Relaxed point defects in CdGa4As4S (R3m)

Each is one defect in a periodic cell, named by the atoms that it adds and removes. Nearby atoms may have rearranged, and its site needn't be the most stable one. Unless it was free, the lattice is the bulk crystal's, which may come from another functional.

One S vacancy (As28Cd7Ga28S6, charge +2), relaxed in r2SCAN+rVV10:
69
Lattice="-8.0071 -6.9344 0 2.0018 -10.4015 0 0 -2.3115 16.5277" pbc="T T T"
Cd -3.7 -14.052 0.105
Cd -5.996 -10.047 0.11
Cd -0.318 -7.092 0.106
As -6.015 -17.351 2.521
As -1.997 -10.385 2.521
As -4.018 -6.936 2.506
As -2.033 -3.46 2.525
As -4.029 -13.859 2.601
As -6.015 -10.411 2.605
As 0.003 -6.921 2.599
Ga -6.007 -15.069 3.342
Ga -0.002 -11.56 3.331
Ga -3.968 -11.54 3.341
Ga -2.016 -8.091 3.343
Ga -3.998 -4.645 3.344
Ga -0.036 -4.606 3.344
Ga -6.001 -8.078 3.353
As -6.016 -15.027 5.787
As -4.004 -11.55 5.785
As -0.011 -11.553 5.775
As -6.015 -8.084 5.794
As -2.016 -8.084 5.786
As -4.009 -4.624 5.787
As -0.011 -4.617 5.787
Ga -3.999 -16.182 6.574
Ga -5.999 -12.715 6.558
Ga -1.995 -12.719 6.568
Ga -0.004 -9.251 6.567
Ga -4.003 -9.247 6.576
Ga -1.997 -5.783 6.573
Ga -0.005 -2.309 6.569
As -4.004 -16.182 9.029
As -6.006 -12.71 9.019
As -1.993 -12.711 9.025
As -4.003 -9.245 9.026
As -0.004 -9.244 9.024
As -2.014 -5.773 9.028
As 0.001 -2.324 9.023
Ga -5.999 -17.353 9.783
Ga -3.99 -13.869 9.788
Ga -5.989 -10.406 9.809
Ga -1.994 -10.407 9.81
Ga -3.995 -6.944 9.812
Ga 0.002 -6.934 9.784
Ga -1.992 -3.475 9.824
As -6.008 -17.383 12.277
As -3.962 -13.847 12.281
As -6.01 -10.382 12.27
As -2.017 -10.418 12.269
As -3.981 -6.942 12.272
As -0.039 -6.91 12.28
As -2.002 -3.47 12.288
Ga -5.996 -15.031 12.628
Ga -1.97 -15.062 13.059
Ga -0.026 -11.567 13.059
Ga -4.023 -11.539 13.058
Ga -5.958 -8.086 13.058
Ga -1.998 -8.137 13.057
Ga 0.026 -4.601 13.057
S -2.024 -15.003 15.36
S -3.988 -11.588 15.358
S 0.027 -11.53 15.359
S -6.048 -8.088 15.358
S -2.005 -8.066 15.359
S 0.001 -4.659 15.358
Cd -4.019 -9.253 16.446
Cd -1.97 -12.713 16.483
Cd -2.007 -5.76 16.485
Cd -0.026 -2.335 16.483

One S vacancy (As28Cd7Ga28S6, charge -2), relaxed in r2SCAN+rVV10:
69
Lattice="-8.0071 -6.9344 0 2.0018 -10.4015 0 0 -2.3115 16.5277" pbc="T T T"
As -4.074 -13.822 2.255
As -6.024 -17.299 2.501
As -6.045 -10.358 2.494
As -2.042 -10.382 2.497
As -4.04 -6.93 2.494
As -0.058 -6.936 2.495
As -2.014 -3.457 2.492
Ga -4.056 -11.578 3.25
Ga -4.067 -4.58 3.197
Ga -6.006 -14.966 3.257
Ga -0.009 -11.541 3.269
Ga -6.026 -8.084 3.313
Ga -2.021 -8.082 3.321
Ga 0.008 -4.642 3.316
As -5.995 -15.014 5.746
As -4.004 -11.566 5.744
As 0.006 -11.54 5.743
As -4.012 -4.614 5.716
As -6.011 -8.084 5.777
As -2.016 -8.088 5.79
As -0.014 -4.629 5.778
Ga -3.984 -16.177 6.57
Ga -5.999 -12.72 6.583
Ga -1.978 -12.715 6.55
Ga -4.002 -9.263 6.581
Ga 0.016 -9.236 6.575
Ga -2 -5.783 6.604
Ga 0.007 -2.323 6.567
As -3.971 -16.193 9.023
As -5.985 -12.739 9.049
As -1.954 -12.726 9.011
As 0.025 -9.256 9.049
As 0.028 -2.344 9.019
As -3.989 -9.269 9.051
As -1.957 -5.807 9.096
Ga -5.965 -17.378 9.824
Ga -3.943 -13.88 9.819
Ga -5.974 -10.436 9.871
Ga -1.969 -10.432 9.869
Ga -3.97 -6.955 9.877
Ga -1.958 -3.486 9.877
Ga 0.078 -6.985 9.988
As -5.954 -17.357 12.25
As -3.957 -13.9 12.243
As -5.968 -10.444 12.327
As -1.977 -10.434 12.334
As -3.963 -6.948 12.335
As -1.942 -3.48 12.342
As 0.178 -7.054 12.486
Ga -1.961 -15.007 13.102
Ga -3.965 -11.638 13.119
Ga 0.085 -11.547 13.12
Ga -5.986 -8.133 13.101
Ga -1.936 -8.112 13.132
Ga 0.049 -4.699 13.13
Ga -5.673 -15.212 13.497
S -2.113 -14.939 15.403
S -4.221 -11.731 15.419
S 0.04 -11.292 15.422
S -2.065 -8.169 15.431
S -6.036 -7.962 15.398
S -0.043 -4.612 15.425
Cd -4.619 -15.786 15.973
Cd -6.295 -13.254 16.427
Cd 1.979 -12.664 16.428
Cd -1.981 -12.56 16.415
Cd -4.132 -9.362 16.42
Cd 0.316 -8.745 16.417
Cd -2.126 -5.794 16.416

One S vacancy (As28Cd7Ga28S6, charge -1, atomic moments summing to 0.6 μB), loosely relaxed in r2SCAN+rVV10:
69
Lattice="-8.0071 -6.9344 0 2.0018 -10.4015 0 0 -2.3115 16.5277" pbc="T T T"
As -4.057 -13.831 2.296
As -6.033 -17.309 2.504
As -6.04 -10.39 2.47
As -2.034 -10.389 2.494
As -4.036 -6.926 2.485
As -0.029 -6.922 2.47
As -2.019 -3.458 2.497
Ga -4.054 -4.593 3.219
Ga -5.996 -14.978 3.265
Ga -4.039 -11.579 3.262
Ga -0.014 -11.549 3.291
Ga -6.027 -8.09 3.281
Ga -2.015 -8.082 3.283
Ga 0.001 -4.634 3.315
As -6.002 -15.019 5.746
As -4.009 -11.565 5.745
As -4.018 -4.615 5.724
As -0.006 -11.547 5.761
As -6.01 -8.092 5.756
As -2.011 -8.082 5.758
As -0.014 -4.621 5.776
Ga -3.99 -16.184 6.565
Ga -6.001 -12.72 6.576
Ga -1.994 -12.722 6.566
Ga -3.998 -9.259 6.566
Ga 0.007 -9.238 6.57
Ga -2.002 -5.782 6.584
Ga 0.005 -2.312 6.574
As -3.979 -16.19 9.028
As -5.99 -12.723 9.042
As -1.976 -12.731 9.034
As -3.986 -9.259 9.04
As 0.015 -9.255 9.042
As 0.021 -2.323 9.039
As -1.973 -5.795 9.074
Ga -5.974 -17.35 9.847
Ga -3.975 -13.885 9.847
Ga -5.976 -10.418 9.866
Ga -1.976 -10.429 9.865
Ga -3.973 -6.952 9.873
Ga 0.06 -6.972 9.922
Ga -1.966 -3.483 9.875
As -5.968 -17.338 12.298
As -3.982 -13.889 12.296
As -5.978 -10.426 12.328
As -1.978 -10.428 12.333
As -3.97 -6.943 12.337
As -1.958 -3.484 12.347
As 0.113 -7.015 12.413
Ga -1.976 -15.015 13.114
Ga -3.971 -11.604 13.124
Ga 0.068 -11.56 13.124
Ga -5.987 -8.118 13.109
Ga -1.95 -8.11 13.127
Ga 0.044 -4.686 13.125
Ga -5.826 -15.122 13.432
S -2.145 -14.97 15.413
S -4.179 -11.668 15.427
S 0.06 -11.378 15.43
S -1.966 -8.157 15.433
S -6.042 -7.943 15.406
S 0.005 -4.691 15.429
Cd -4.595 -15.817 16.082
Cd -6.149 -13.222 16.388
Cd -1.985 -12.592 16.426
Cd -7.991 -9.265 16.438
Cd -4.08 -9.287 16.421
Cd 0.365 -8.893 16.387
Cd -2.127 -5.788 16.43

One As vacancy (As27Cd7Ga28S7, charge +3), relaxed in r2SCAN+rVV10:
69
Lattice="-8.0071 -6.9344 0 2.0018 -10.4015 0 0 -2.3115 16.5277" pbc="T T T"
As -3.964 -13.891 2.464
As -6.049 -10.434 2.475
As -2.046 -10.374 2.482
As -3.949 -6.9 2.484
As -0.022 -6.925 2.476
As -2.004 -3.5 2.474
Ga -4.028 -11.579 3.333
Ga -1.966 -8.094 3.39
Ga -3.994 -4.633 3.387
Ga -0.019 -4.613 3.391
Ga -5.993 -14.551 3.503
Ga -0.433 -11.805 3.512
Ga -5.568 -8.331 3.504
As -6.009 -15.036 5.835
As -4.014 -11.559 5.78
As 0.01 -11.541 5.835
As -6.036 -8.074 5.829
As -2.028 -8.076 5.809
As -3.989 -4.606 5.806
As -0.006 -4.647 5.805
Ga -3.962 -16.159 6.612
Ga -5.991 -12.7 6.635
Ga -2.017 -12.713 6.629
Ga -3.998 -9.267 6.621
Ga -0.033 -9.221 6.611
Ga -1.998 -5.78 6.628
Ga 0.001 -2.361 6.609
As -4.008 -16.181 9.044
As -0.001 -9.249 9.043
As -0.001 -2.31 9.045
As -6.006 -12.715 9.063
As -2 -12.712 9.058
As -4.016 -9.246 9.052
As -2.002 -5.775 9.055
Ga -5.998 -17.345 9.835
Ga -3.992 -13.877 9.834
Ga -6.004 -10.408 9.848
Ga -1.999 -10.403 9.825
Ga -3.993 -6.935 9.824
Ga 0.005 -6.946 9.827
Ga -1.986 -3.474 9.843
As -5.996 -17.343 12.294
As -4 -13.872 12.28
As -6.005 -10.407 12.303
As -2.022 -10.391 12.273
As 0.008 -6.962 12.274
As -3.979 -6.923 12.272
As -1.997 -3.465 12.299
Ga -5.981 -15.036 13.045
Ga -1.991 -15.025 13.045
Ga -3.992 -11.575 13.047
Ga -0.017 -11.543 13.021
Ga -5.955 -8.086 13.027
Ga 0.01 -4.669 13.024
Ga -1.987 -8.096 13.056
S -6.001 -15.004 15.354
S -2.011 -15.041 15.354
S -3.971 -11.574 15.358
S -0.077 -11.498 15.364
S -5.899 -8.054 15.365
S -1.997 -8.096 15.364
S -0.003 -4.733 15.364
Cd 0.009 -2.318 15.693
Cd -4.031 -16.142 16.407
Cd -2.008 -12.775 16.425
Cd -5.938 -12.709 16.419
Cd -3.943 -9.307 16.427
Cd 0.027 -9.182 16.417
Cd -2.061 -5.806 16.415

One As vacancy (As27Cd7Ga28S7, charge -3), loosely relaxed in r2SCAN+rVV10:
69
Lattice="-8.0071 -6.9344 0 2.0018 -10.4015 0 0 -2.3115 16.5277" pbc="T T T"
As -6.023 -17.333 2.465
As -4.002 -13.875 2.524
As -6.014 -10.396 2.498
As -2.012 -10.396 2.455
As -4.009 -6.936 2.474
As -0.014 -6.942 2.516
As -2.019 -3.474 2.497
Ga -6.002 -15.041 3.329
Ga -3.996 -11.562 3.311
Ga -0.009 -11.56 3.303
Ga -6.007 -8.084 3.299
Ga -2.004 -8.106 3.32
Ga -4.002 -4.648 3.345
Ga 0.004 -4.632 3.311
As -6.023 -15.043 5.79
As -4.01 -11.561 5.777
As -0.024 -11.567 5.765
As -6.027 -8.088 5.756
As -2.015 -8.098 5.782
As -4.028 -4.65 5.813
As -0.007 -4.64 5.766
Ga -6.001 -12.731 6.613
Ga -2.007 -12.74 6.626
Ga -0.007 -9.272 6.644
Ga -4.019 -9.248 6.599
Ga -1.993 -5.793 6.623
Ga -0.004 -2.327 6.574
Ga -4.031 -16.216 6.68
As -4.041 -9.247 9.037
As -0.006 -2.334 8.999
As -4.128 -16.282 9.138
As -2.029 -12.751 9.076
As -6.009 -12.75 9.061
As 0.051 -9.329 9.09
As -1.994 -5.808 9.067
Ga -2.022 -10.396 9.847
Ga -4.019 -13.96 9.902
Ga -6.033 -10.432 9.872
Ga 0.012 -7.016 9.899
Ga -4.021 -6.921 9.866
Ga -1.963 -3.489 9.867
Ga -6.057 -17.568 10.361
As 0.106 -13.631 12.307
As -2.03 -10.42 12.289
As -6.028 -10.214 12.318
As -3.983 -6.84 12.305
As -4.163 -14.019 12.36
As 0.126 -7.033 12.354
Ga 0.421 -10.98 12.667
Ga -6.363 -7.581 12.828
Ga -1.934 -14.883 12.996
Ga -4.094 -11.59 13.012
Ga -2 -8.069 12.999
Ga 0.036 -4.618 12.996
Ga -6.032 -15.772 13.192
S 0.062 -11.503 15.183
S -5.99 -8.047 15.284
S -1.982 -14.986 15.354
S -3.991 -11.549 15.354
S -1.972 -8.089 15.358
S 0.009 -4.588 15.355
S -5.992 -15.031 15.475
Cd -6.001 -19.549 16.369
Cd -6.005 -12.688 16.423
Cd -1.892 -12.645 16.357
Cd 0.015 -9.322 16.446
Cd -4.024 -9.202 16.381
Cd -1.987 -5.774 16.41
Cd -3.97 -16.213 16.452

One As vacancy (As27Cd7Ga28S7, charge +1), relaxed in r2SCAN+rVV10:
69
Lattice="-8.0071 -6.9344 0 2.0018 -10.4015 0 0 -2.3115 16.5277" pbc="T T T"
Cd 1.879 -10.367 1.002
As -3.997 -13.917 2.395
As -6.026 -10.456 2.421
As -2.029 -10.438 2.433
As -3.945 -6.861 2.42
As -0.015 -6.943 2.426
As -1.969 -3.478 2.417
Ga -0.051 -11.588 3.231
Ga -6.01 -14.892 3.276
Ga -4.034 -11.615 3.297
Ga -5.724 -8.228 3.341
Ga -1.991 -8.127 3.292
Ga -3.987 -4.584 3.315
Ga -0.004 -4.621 3.326
As -6.007 -15.055 5.716
As -4.011 -11.569 5.743
As 0.036 -11.53 5.686
As -6.028 -8.078 5.745
As -2.012 -8.092 5.747
As -3.99 -4.61 5.754
As -0.009 -4.642 5.762
Ga -1.974 -12.702 6.539
Ga -3.981 -16.169 6.562
Ga -5.999 -12.73 6.56
Ga -3.99 -9.264 6.568
Ga 0 -9.246 6.57
Ga -2.003 -5.797 6.592
Ga -0.007 -2.331 6.558
As -4.015 -16.185 9.017
As -6.008 -12.717 9.015
As -1.984 -12.704 9
As -4.007 -9.252 9.029
As 0 -9.231 9.03
As -2.018 -5.787 9.05
As -0.003 -2.305 9.01
Ga -3.986 -13.869 9.809
Ga -6.006 -10.407 9.835
Ga -1.978 -10.413 9.845
Ga -1.985 -3.474 9.843
Ga -6.006 -17.344 9.851
Ga -4.02 -6.951 9.863
Ga 0.008 -6.922 9.863
As -6.007 -17.345 12.314
As -3.998 -13.863 12.265
As -6.01 -10.394 12.3
As -1.971 -10.408 12.311
As -4.036 -6.958 12.329
As 0.002 -6.896 12.326
As -1.995 -3.468 12.305
Ga -5.995 -15.026 13.054
Ga -1.992 -15.037 13.056
Ga -3.987 -11.555 13.052
Ga -1.987 -8.092 13.059
Ga 0.035 -11.586 13.168
Ga -6.032 -8.119 13.189
Ga 0.016 -4.586 13.178
S -6.009 -15.001 15.354
S -2.008 -15.045 15.356
S -3.985 -11.546 15.355
S -1.996 -8.091 15.36
S 0.152 -11.663 15.478
S -6.219 -8.217 15.496
S 0.005 -4.396 15.484
Cd -4.011 -16.253 16.316
Cd -6.051 -12.668 16.335
Cd 0.005 -9.313 16.346
Cd -4.064 -9.196 16.338
Cd -1.926 -5.753 16.338
Cd -1.965 -12.702 16.36

One As vacancy (As27Cd7Ga28S7, charge -1), loosely relaxed in r2SCAN+rVV10:
69
Lattice="-8.0071 -6.9344 0 2.0018 -10.4015 0 0 -2.3115 16.5277" pbc="T T T"
As -4.012 -6.934 2.44
As -5.999 -17.334 2.474
As -4.007 -13.884 2.474
As -6.005 -10.409 2.51
As -2.004 -10.4 2.519
As -2.008 -3.464 2.51
As -0.009 -6.93 2.563
Ga -5.992 -15.046 3.32
Ga -3.991 -11.582 3.307
Ga 0.019 -11.557 3.316
Ga -5.988 -8.093 3.297
Ga -1.994 -8.102 3.34
Ga -3.997 -4.643 3.305
Ga 0.009 -4.618 3.327
As -5.984 -15.053 5.782
As -3.976 -11.578 5.773
As 0.029 -11.57 5.79
As -5.966 -8.105 5.756
As -1.946 -8.114 5.833
As -3.974 -4.638 5.77
As 0.033 -4.631 5.778
Ga -3.965 -16.208 6.572
Ga -5.964 -12.745 6.577
Ga -1.967 -12.742 6.606
Ga -3.957 -9.269 6.601
Ga -1.953 -5.786 6.595
Ga 0.049 -2.322 6.58
Ga 0.09 -9.304 6.71
As -3.927 -16.226 9.02
As -5.953 -12.794 9.023
As -1.9 -5.769 9.045
As 0.091 -2.346 9.028
As -1.968 -12.754 9.07
As -3.941 -9.273 9.05
As 0.198 -9.376 9.239
Ga -5.94 -10.502 9.814
Ga -3.889 -6.925 9.802
Ga -3.959 -13.946 9.881
Ga -1.928 -10.438 9.884
Ga 0.063 -7.01 9.879
Ga -1.911 -3.45 9.889
Ga -5.655 -17.533 10.209
As -6.021 -10.371 12.249
As -4.036 -6.792 12.235
As -4.234 -14.067 12.337
As 0.068 -13.573 12.342
As -2.069 -10.452 12.333
As -0.095 -6.932 12.323
Ga -6.302 -7.864 12.486
Ga -1.997 -14.86 13.048
Ga -2.145 -8.09 13.037
Ga -6.384 -15.491 13.137
Ga -4.113 -11.678 13.077
Ga 0.232 -11.008 13.133
Ga -0.027 -4.56 13.061
S -6.166 -7.986 15.003
S -6.097 -15.035 15.413
S -2.046 -14.983 15.371
S -4.076 -11.536 15.382
S -0.046 -11.494 15.413
S -2.089 -8.065 15.367
S -0.034 -4.571 15.379
Cd -4.203 -9.14 16.319
Cd -5.978 -19.541 16.392
Cd -4.063 -16.241 16.387
Cd -2.037 -5.744 16.442
Cd -6.072 -12.71 16.454
Cd -2.052 -12.681 16.458
Cd -0.094 -9.216 16.526

One As vacancy (As27Cd7Ga28S7, charge +2, atomic moments summing to 0.4 μB), relaxed in r2SCAN+rVV10:
69
Lattice="-8.0071 -6.9344 0 2.0018 -10.4015 0 0 -2.3115 16.5277" pbc="T T T"
As -3.993 -13.896 2.481
As -6.045 -10.413 2.491
As -2.029 -10.409 2.502
As -0.01 -6.951 2.498
As -3.983 -6.882 2.498
As -1.976 -3.484 2.491
Ga -4.045 -11.575 3.338
Ga -5.995 -14.765 3.444
Ga -0.195 -11.677 3.423
Ga -5.869 -8.151 3.376
Ga -2.003 -8.106 3.353
Ga -3.984 -4.604 3.366
Ga 0.007 -4.63 3.374
As -6.008 -15.038 5.826
As -4.019 -11.558 5.779
As 0.013 -11.548 5.815
As -6.035 -8.075 5.791
As -2.017 -8.083 5.788
As -3.997 -4.612 5.795
As -0.006 -4.638 5.801
Ga -3.975 -16.178 6.601
Ga -5.998 -12.707 6.617
Ga -2.013 -12.715 6.594
Ga -4.003 -9.253 6.58
Ga -0.018 -9.238 6.601
Ga -1.999 -5.786 6.608
Ga 0.011 -2.34 6.601
As -4.005 -16.181 9.041
As -1.996 -12.71 9.038
As -4.014 -9.245 9.03
As -0.002 -9.248 9.041
As -2.003 -5.777 9.046
As 0.005 -2.314 9.043
As -6.004 -12.716 9.055
Ga -5.997 -17.346 9.833
Ga -3.987 -13.874 9.828
Ga -5.994 -10.408 9.845
Ga -2 -10.404 9.825
Ga -3.993 -6.94 9.826
Ga 0.006 -6.944 9.828
Ga -1.986 -3.473 9.837
As -5.998 -17.341 12.295
As -3.998 -13.873 12.279
As -5.999 -10.408 12.304
As -2.008 -10.397 12.279
As -3.985 -6.929 12.278
As 0.008 -6.949 12.278
As -1.998 -3.464 12.297
Ga -5.969 -8.092 13.043
Ga 0.011 -4.651 13.043
Ga -5.984 -15.033 13.054
Ga -1.99 -15.029 13.056
Ga -3.984 -11.576 13.058
Ga -0.002 -11.552 13.053
Ga -1.983 -8.097 13.059
S -5.996 -15.018 15.359
S -2.002 -15.038 15.362
S -3.984 -11.569 15.366
S -0.054 -11.519 15.388
S -5.92 -8.066 15.373
S -1.987 -8.102 15.363
S -0.001 -4.717 15.374
Cd 0.015 -2.328 15.932
Cd -4.019 -16.152 16.43
Cd -5.951 -12.725 16.444
Cd 0.029 -9.196 16.447
Cd -2.049 -5.814 16.439
Cd -2.016 -12.762 16.453
Cd -3.944 -9.291 16.451

One As vacancy (As27Cd7Ga28S7, charge -2, atomic moments summing to 0.6 μB), relaxed in r2SCAN+rVV10:
69
Lattice="-8.0071 -6.9344 0 2.0018 -10.4015 0 0 -2.3115 16.5277" pbc="T T T"
As -6.007 -17.333 2.479
As -4 -13.879 2.495
As -6.003 -10.408 2.501
As -1.999 -10.399 2.496
As -4.008 -6.936 2.463
As -0.006 -6.937 2.539
As -2.006 -3.468 2.496
Ga -5.99 -15.041 3.328
Ga -3.986 -11.575 3.31
Ga 0.014 -11.562 3.315
Ga -5.994 -8.094 3.298
Ga -1.996 -8.1 3.33
Ga -3.991 -4.641 3.318
Ga 0.011 -4.627 3.318
As -5.993 -15.045 5.788
As -3.988 -11.57 5.775
As 0.012 -11.569 5.783
As -5.983 -8.099 5.755
As -1.975 -8.107 5.806
As -3.987 -4.638 5.782
As 0.016 -4.634 5.771
Ga -3.979 -16.208 6.609
Ga -5.979 -12.735 6.596
Ga -1.98 -12.738 6.614
Ga -3.978 -9.262 6.605
Ga -1.967 -5.79 6.608
Ga 0.036 -2.324 6.58
Ga 0.049 -9.286 6.675
As -5.979 -12.765 9.044
As -3.98 -9.256 9.05
As 0.061 -2.327 9.017
As -4.006 -16.245 9.051
As -1.988 -12.752 9.071
As -1.943 -5.775 9.056
As 0.125 -9.346 9.156
Ga -3.948 -6.917 9.835
Ga -3.983 -13.95 9.875
Ga -5.975 -10.462 9.856
Ga -1.965 -10.421 9.864
Ga 0.034 -7.007 9.88
Ga -1.922 -3.452 9.874
Ga -5.827 -17.508 10.262
As -4.209 -14.054 12.333
As 0.091 -13.605 12.325
As -2.06 -10.45 12.311
As -6.023 -10.276 12.294
As 0.011 -6.997 12.333
As -4.026 -6.818 12.27
Ga -6.402 -7.689 12.652
Ga -1.975 -14.875 13.012
Ga 0.291 -11.024 12.997
Ga -2.091 -8.088 13.006
Ga 0.015 -4.597 13.025
Ga -6.237 -15.644 13.129
Ga -4.122 -11.644 13.053
S -6.076 -8.026 15.17
S -0.006 -11.504 15.335
S -6.053 -15.045 15.419
S -2.022 -14.984 15.352
S -4.048 -11.549 15.374
S -2.044 -8.081 15.353
S -0.021 -4.584 15.362
Cd -5.983 -19.556 16.397
Cd -4.029 -16.228 16.416
Cd -6.054 -12.714 16.434
Cd -2 -12.674 16.419
Cd -4.125 -9.173 16.36
Cd -2.025 -5.762 16.417
Cd -0.05 -9.249 16.488

One As vacancy (As27Cd7Ga28S7, charge -4, atomic moments summing to 0.6 μB), relaxed in r2SCAN+rVV10:
69
Lattice="-8.0071 -6.9344 0 2.0018 -10.4015 0 0 -2.3115 16.5277" pbc="T T T"
As -6.022 -17.339 2.487
As -4.01 -13.868 2.51
As -6.019 -10.395 2.487
As -2.02 -10.402 2.479
As -4.011 -6.936 2.479
As -0.016 -6.935 2.504
As -2.014 -3.467 2.481
Ga -6.006 -15.036 3.325
Ga -4.009 -11.562 3.319
Ga -0.008 -11.563 3.315
Ga -6.006 -8.089 3.316
Ga -2.006 -8.101 3.32
Ga -3.999 -4.636 3.322
Ga 0.001 -4.629 3.316
As -6.021 -15.037 5.782
As -4.015 -11.558 5.78
As -0.017 -11.564 5.773
As -6.026 -8.086 5.772
As -2.017 -8.093 5.778
As -4.018 -4.634 5.785
As -0.009 -4.628 5.774
Ga -6.004 -12.73 6.618
Ga -2.004 -12.73 6.623
Ga -0.008 -9.261 6.641
Ga -4.015 -9.247 6.616
Ga -1.998 -5.788 6.62
Ga -0.002 -2.321 6.628
Ga -4.013 -16.195 6.662
As -4.104 -16.245 9.1
As -6.014 -12.738 9.057
As -2.015 -12.724 9.065
As 0.057 -9.311 9.072
As -4.031 -9.245 9.05
As -2.001 -5.792 9.061
As 0.001 -2.262 9.052
Ga -3.997 -13.931 9.89
Ga -6.038 -10.422 9.881
Ga -1.996 -10.38 9.871
Ga 0 -7.005 9.886
Ga -4.032 -6.914 9.878
Ga -1.954 -3.472 9.866
Ga -6.024 -17.423 10.441
As -4.111 -13.972 12.339
As 0.073 -13.71 12.307
As -1.937 -10.437 12.313
As -5.999 -10.262 12.322
As 0.091 -7.016 12.334
As -4.082 -6.924 12.321
Ga 0.574 -11.101 12.78
Ga -6.545 -7.68 12.858
Ga -6.025 -15.741 12.989
Ga -1.947 -14.967 12.979
Ga -4.018 -11.576 12.989
Ga -2.023 -8.08 12.967
Ga 0.041 -4.636 12.969
S 0.028 -11.53 15.294
S -5.995 -8.066 15.337
S -1.977 -8.086 15.347
S 0.011 -4.591 15.348
S -5.999 -15.029 15.384
S -2 -15.005 15.356
S -3.996 -11.551 15.356
Cd -6 -19.57 16.394
Cd -4.016 -16.199 16.426
Cd -6.008 -12.723 16.397
Cd -1.935 -12.672 16.384
Cd 0.037 -9.285 16.421
Cd -4.014 -9.21 16.383
Cd -1.989 -5.768 16.388

One Cd vacancy (As28Cd6Ga28S7, charge -2), relaxed in r2SCAN+rVV10:
69
Lattice="-8.0071 -6.9344 0 2.0018 -10.4015 0 0 -2.3115 16.5277" pbc="T T T"
As -6.017 -17.333 2.216
As -4.027 -13.88 2.499
As -6.01 -10.383 2.495
As -1.991 -10.417 2.497
As -4.03 -6.939 2.496
As 0.005 -6.948 2.495
As -2.002 -3.459 2.497
Ga -5.999 -15.143 3.254
Ga -4.002 -11.567 3.268
Ga 0.105 -11.517 3.253
Ga -2.005 -8.1 3.267
Ga -6.103 -8.039 3.253
Ga -3.995 -4.628 3.274
Ga 0.011 -4.636 3.271
As -6.014 -15.03 5.744
As 0.004 -11.549 5.743
As -6.017 -8.081 5.744
As -4.008 -11.554 5.75
As -2.008 -8.087 5.752
As -4.009 -4.619 5.757
As -0.002 -4.621 5.755
Ga -4.003 -16.184 6.57
Ga -5.997 -12.725 6.561
Ga -1.987 -12.711 6.56
Ga 0.006 -9.251 6.573
Ga -4.004 -9.244 6.563
Ga -1.994 -5.783 6.569
Ga 0.007 -2.309 6.572
As -4.007 -16.18 9.038
As -6.005 -12.714 9.033
As -1.999 -12.711 9.032
As -4.007 -9.245 9.036
As 0 -9.238 9.042
As -2.008 -5.78 9.04
As 0.001 -2.311 9.039
Ga -5.999 -17.341 9.872
Ga -3.992 -13.873 9.86
Ga -5.995 -10.408 9.87
Ga -1.99 -10.404 9.866
Ga -4 -6.942 9.872
Ga 0.009 -6.933 9.871
Ga -1.992 -3.474 9.868
As -6.01 -17.345 12.321
As -4.004 -13.861 12.317
As -6.015 -10.395 12.319
As -1.994 -10.405 12.322
As -4.008 -6.938 12.329
As 0.003 -6.928 12.326
As -1.997 -3.466 12.317
Ga -5.995 -15.04 13.118
Ga -1.985 -15.027 13.117
Ga -4.001 -11.548 13.118
Ga -1.989 -8.096 13.123
Ga 0.006 -11.568 13.187
Ga -5.998 -8.095 13.186
Ga 0.01 -4.631 13.184
S -6.014 -14.994 15.406
S -2.03 -15.048 15.406
S 0.178 -11.671 15.424
S -3.976 -11.556 15.407
S -6.195 -8.204 15.42
S -1.999 -8.082 15.414
S -0.001 -4.4 15.418
Cd -4.033 -16.311 16.426
Cd -1.891 -12.678 16.426
Cd -6.1 -12.629 16.42
Cd 0.006 -9.374 16.419
Cd -4.113 -9.183 16.422
Cd -1.896 -5.704 16.422

One Cd vacancy (As28Cd6Ga28S7, charge -1, atomic moments summing to 0.7 μB), relaxed in r2SCAN+rVV10:
69
Lattice="-8.0071 -6.9344 0 2.0018 -10.4015 0 0 -2.3115 16.5277" pbc="T T T"
As -6.009 -17.341 2.204
As -4.025 -13.885 2.478
As -6.008 -10.387 2.476
As -1.994 -10.421 2.477
As -4.017 -6.937 2.477
As 0.003 -6.949 2.476
As -1.997 -3.458 2.476
Ga -6.021 -15.129 3.275
Ga -4.017 -11.558 3.29
Ga 0.083 -11.497 3.275
Ga -2.015 -8.094 3.289
Ga -6.104 -8.025 3.269
Ga -4.008 -4.613 3.296
Ga -0.001 -4.622 3.295
As -6.007 -15.036 5.746
As 0.009 -11.55 5.746
As -6.013 -8.085 5.742
As -4.004 -11.56 5.755
As -2.002 -8.092 5.757
As -4.002 -4.62 5.762
As 0 -4.625 5.761
Ga -4.002 -16.183 6.584
Ga -6.001 -12.724 6.573
Ga -1.99 -12.707 6.574
Ga -4.008 -9.244 6.573
Ga 0.004 -9.247 6.589
Ga -1.997 -5.783 6.586
Ga 0.005 -2.305 6.584
As -4.003 -16.182 9.041
As -6.003 -12.712 9.034
As -1.998 -12.711 9.035
As -4.004 -9.248 9.035
As 0.001 -9.24 9.047
As -2.005 -5.781 9.045
As 0.004 -2.312 9.039
Ga -5.999 -17.34 9.876
Ga -3.994 -13.872 9.864
Ga -5.995 -10.406 9.876
Ga -1.992 -10.404 9.872
Ga -3.999 -6.944 9.877
Ga 0.01 -6.931 9.874
Ga -1.993 -3.473 9.871
As -6.01 -17.345 12.321
As -4.003 -13.863 12.316
As -6.014 -10.397 12.321
As -1.992 -10.406 12.325
As -4.01 -6.941 12.33
As 0.003 -6.926 12.326
As -1.998 -3.468 12.317
Ga -5.996 -15.038 13.113
Ga -1.987 -15.029 13.116
Ga -4.001 -11.549 13.116
Ga -1.99 -8.095 13.119
Ga 0.007 -11.569 13.187
Ga -6.003 -8.098 13.187
Ga 0.007 -4.627 13.183
S -2.027 -15.053 15.405
S -6.013 -14.996 15.403
S 0.196 -11.681 15.423
S -3.97 -11.557 15.405
S -6.209 -8.214 15.423
S -1.995 -8.087 15.413
S 0.003 -4.39 15.419
Cd -4.031 -16.316 16.397
Cd -1.883 -12.682 16.397
Cd -6.095 -12.63 16.392
Cd 0.011 -9.383 16.392
Cd -4.112 -9.182 16.394
Cd -1.888 -5.71 16.393
